Relaxed structures: P42/mnm CoF2(100) on P63mc PbI2(0001) [4H polytype]

5 cells of CoF2(100) on 4 of PbI2(0001), with [010] along [11-20]; the film is strained by −0.4% and −1.3% in the plane and +1.4% along its normal. The learned potential PET-MAD placed the film on the substrate, for up to three pairs of terminations. DFT then relaxed up to 6 Å on each side of the interface, with the rest of the substrate held and the rest of the film rigid, and the same atoms of each slab alone.

The interface (40 Co, 80 F, 32 I and 16 Pb atoms), relaxed in r2SCAN+rVV10:
168
Lattice="4.5697 0 0 0 15.8299 0 0 0 60.48" pbc="T T F"
I 4.567 2.634 7.097
I 2.283 6.591 7.097
I 4.567 10.549 7.097
I 2.283 14.507 7.097
Pb 2.284 1.314 8.982
Pb 4.569 5.272 8.982
Pb 2.284 9.229 8.982
Pb 4.569 13.187 8.982
I 2.281 3.953 10.859
I 4.566 7.91 10.859
I 2.281 11.868 10.859
I 4.566 15.825 10.859
I 2.285 1.319 14.188
I 0 5.277 14.188
I 2.285 9.234 14.188
I 0 13.192 14.188
Pb 0 2.638 16.07
Pb 2.285 6.596 16.07
Pb 0 10.553 16.07
Pb 2.285 14.511 16.07
I 0 0 17.951
I 2.285 3.957 17.951
I 0 7.915 17.951
I 2.285 11.872 17.951
I 0 2.638 21.249
I 2.285 6.596 21.249
I 0 10.553 21.249
I 2.285 14.511 21.249
Pb 2.285 1.319 23.131
Pb 0 5.277 23.131
Pb 2.285 9.234 23.131
Pb 0 13.192 23.131
I 0 0 25.012
I 2.285 3.957 25.012
I 0 7.915 25.012
I 2.285 11.872 25.012
I 2.157 1.339 28.303
I 4.553 5.304 28.346
I 4.517 13.201 28.342
I 2.162 9.248 28.38
Pb 4.464 2.646 30.182
Pb 2.244 6.599 30.242
Pb 4.461 10.588 30.233
Pb 2.209 14.54 30.203
I 4.544 0.022 32.102
I 2.123 3.918 32.069
I 0.019 7.932 32.116
I 2.12 11.947 32.089
F 3.307 1.621 34.876
F 3.364 4.795 34.897
F 3.378 11.08 34.895
F 3.306 14.251 34.885
F 3.173 7.936 35.025
Co 3.966 0.024 35.78
Co 3.984 3.189 35.82
Co 3.987 12.685 35.824
Co 3.973 6.364 35.856
Co 3.976 9.508 35.856
F 0.456 1.597 36.677
F 0.469 4.767 36.705
F 0.489 7.937 36.675
F 0.469 11.108 36.709
F 0.455 14.278 36.681
F 2.704 0.024 37.338
F 2.697 3.191 37.348
F 2.697 12.684 37.35
F 2.718 6.345 37.403
F 2.718 9.53 37.402
Co 1.741 1.604 38.211
Co 1.736 4.765 38.237
Co 1.74 7.937 38.232
Co 1.736 11.109 38.239
Co 1.742 14.275 38.212
F 0.812 0.023 39.119
F 0.795 3.179 39.115
F 0.788 6.356 39.113
F 0.79 9.517 39.114
F 0.799 12.698 39.117
F 3.105 1.604 39.677
F 3.093 4.771 39.7
F 3.083 7.938 39.705
F 3.089 11.11 39.703
F 3.103 14.272 39.68
Co 4.019 0.024 40.586
Co 4.019 3.19 40.586
Co 4.019 6.356 40.586
Co 4.019 9.522 40.586
Co 4.019 12.688 40.586
F 0.347 1.607 41.509
F 0.347 4.773 41.509
F 0.347 7.939 41.509
F 0.347 11.105 41.509
F 0.347 14.271 41.509
F 2.632 0.024 42.011
F 2.632 3.19 42.011
F 2.632 6.356 42.011
F 2.632 9.522 42.011
F 2.632 12.688 42.011
Co 1.734 1.607 42.934
Co 1.734 4.773 42.934
Co 1.734 7.939 42.934
Co 1.734 11.105 42.934
Co 1.734 14.271 42.934
F 0.836 0.024 43.857
F 0.836 3.19 43.857
F 0.836 6.356 43.857
F 0.836 9.522 43.857
F 0.836 12.688 43.857
F 3.121 1.607 44.359
F 3.121 4.773 44.359
F 3.121 7.939 44.359
F 3.121 11.105 44.359
F 3.121 14.271 44.359
Co 4.019 0.024 45.282
Co 4.019 3.19 45.282
Co 4.019 6.356 45.282
Co 4.019 9.522 45.282
Co 4.019 12.688 45.282
F 0.347 1.607 46.205
F 0.347 4.773 46.205
F 0.347 7.939 46.205
F 0.347 11.105 46.205
F 0.347 14.271 46.205
F 2.632 0.024 46.707
F 2.632 3.19 46.707
F 2.632 6.356 46.707
F 2.632 9.522 46.707
F 2.632 12.688 46.707
Co 1.734 1.607 47.63
Co 1.734 4.773 47.63
Co 1.734 7.939 47.63
Co 1.734 11.105 47.63
Co 1.734 14.271 47.63
F 0.804 0.022 48.528
F 0.804 3.188 48.528
F 0.804 6.354 48.528
F 0.804 9.52 48.528
F 0.804 12.686 48.528
F 3.087 1.605 49.102
F 3.087 4.771 49.102
F 3.087 7.937 49.102
F 3.087 11.103 49.102
F 3.087 14.269 49.102
Co 4.023 0.022 50
Co 4.023 3.188 50
Co 4.023 6.354 50
Co 4.023 9.52 50
Co 4.023 12.686 50
F 0.427 1.605 50.866
F 0.427 4.771 50.866
F 0.427 7.937 50.866
F 0.427 11.103 50.866
F 0.427 14.269 50.866
F 2.764 0.023 51.537
F 2.764 3.189 51.537
F 2.764 6.355 51.537
F 2.764 9.521 51.537
F 2.764 12.687 51.537
Co 1.694 1.601 52.4
Co 1.694 4.767 52.4
Co 1.694 7.933 52.4
Co 1.694 11.099 52.4
Co 1.694 14.265 52.4
F 1.099 0.018 53.353
F 1.099 3.184 53.353
F 1.099 6.35 53.353
F 1.099 9.516 53.353
F 1.099 12.682 53.353

The strained slab of P42/mnm CoF2(100) alone (40 Co and 80 F atoms), relaxed in r2SCAN+rVV10:
120
Lattice="4.5697 0 0 0 15.8299 0 0 0 32" pbc="T T F"
F 3.352 1.605 6.751
F 3.352 4.77 6.751
F 3.351 7.936 6.753
F 3.351 11.102 6.752
F 3.351 14.268 6.753
Co 3.963 0.022 7.709
Co 3.965 3.188 7.708
Co 3.965 6.353 7.709
Co 3.964 9.52 7.708
Co 3.965 12.685 7.708
F 0.45 1.606 8.581
F 0.45 4.772 8.581
F 0.449 7.938 8.581
F 0.45 11.104 8.581
F 0.448 14.271 8.582
F 2.687 0.024 9.245
F 2.689 3.19 9.245
F 2.69 6.357 9.246
F 2.687 9.522 9.244
F 2.689 12.688 9.244
Co 1.723 1.607 10.114
Co 1.724 4.773 10.114
Co 1.723 7.939 10.114
Co 1.723 11.106 10.114
Co 1.723 14.27 10.114
F 0.785 0.024 11.007
F 0.786 3.191 11.008
F 0.785 6.356 11.007
F 0.785 9.523 11.007
F 0.784 12.688 11.007
F 3.074 1.608 11.579
F 3.076 4.774 11.579
F 3.075 7.94 11.579
F 3.075 11.106 11.579
F 3.075 14.272 11.579
Co 4 0.026 12.479
Co 4 3.192 12.479
Co 4 6.358 12.479
Co 4 9.524 12.479
Co 4 12.69 12.479
F 0.328 1.609 13.402
F 0.328 4.775 13.402
F 0.328 7.941 13.402
F 0.328 11.107 13.402
F 0.328 14.273 13.402
F 2.613 0.026 13.904
F 2.613 3.192 13.904
F 2.613 6.358 13.904
F 2.613 9.524 13.904
F 2.613 12.69 13.904
Co 1.715 1.609 14.827
Co 1.715 4.775 14.827
Co 1.715 7.941 14.827
Co 1.715 11.107 14.827
Co 1.715 14.273 14.827
F 0.817 0.026 15.75
F 0.817 3.192 15.75
F 0.817 6.358 15.75
F 0.817 9.524 15.75
F 0.817 12.69 15.75
F 3.102 1.609 16.252
F 3.102 4.775 16.252
F 3.102 7.941 16.252
F 3.102 11.107 16.252
F 3.102 14.273 16.252
Co 4 0.026 17.175
Co 4 3.192 17.175
Co 4 6.358 17.175
Co 4 9.524 17.175
Co 4 12.69 17.175
F 0.328 1.609 18.098
F 0.328 4.775 18.098
F 0.328 7.941 18.098
F 0.328 11.107 18.098
F 0.328 14.273 18.098
F 2.613 0.026 18.6
F 2.613 3.192 18.6
F 2.613 6.358 18.6
F 2.613 9.524 18.6
F 2.613 12.69 18.6
Co 1.715 1.609 19.523
Co 1.715 4.775 19.523
Co 1.715 7.941 19.523
Co 1.715 11.107 19.523
Co 1.715 14.273 19.523
F 0.785 0.024 20.421
F 0.785 3.19 20.421
F 0.785 6.356 20.421
F 0.785 9.522 20.421
F 0.785 12.688 20.421
F 3.068 1.607 20.995
F 3.068 4.773 20.995
F 3.068 7.939 20.995
F 3.068 11.104 20.995
F 3.068 14.27 20.995
Co 4.004 0.024 21.893
Co 4.004 3.19 21.893
Co 4.004 6.356 21.893
Co 4.004 9.522 21.893
Co 4.004 12.688 21.893
F 0.407 1.607 22.759
F 0.407 4.773 22.759
F 0.407 7.939 22.759
F 0.407 11.105 22.759
F 0.407 14.271 22.759
F 2.745 0.025 23.43
F 2.745 3.191 23.43
F 2.745 6.356 23.43
F 2.745 9.522 23.43
F 2.745 12.688 23.43
Co 1.675 1.603 24.293
Co 1.675 4.769 24.293
Co 1.675 7.935 24.293
Co 1.675 11.101 24.293
Co 1.675 14.267 24.293
F 1.08 0.019 25.246
F 1.08 3.185 25.246
F 1.08 6.351 25.246
F 1.08 9.517 25.246
F 1.08 12.683 25.246
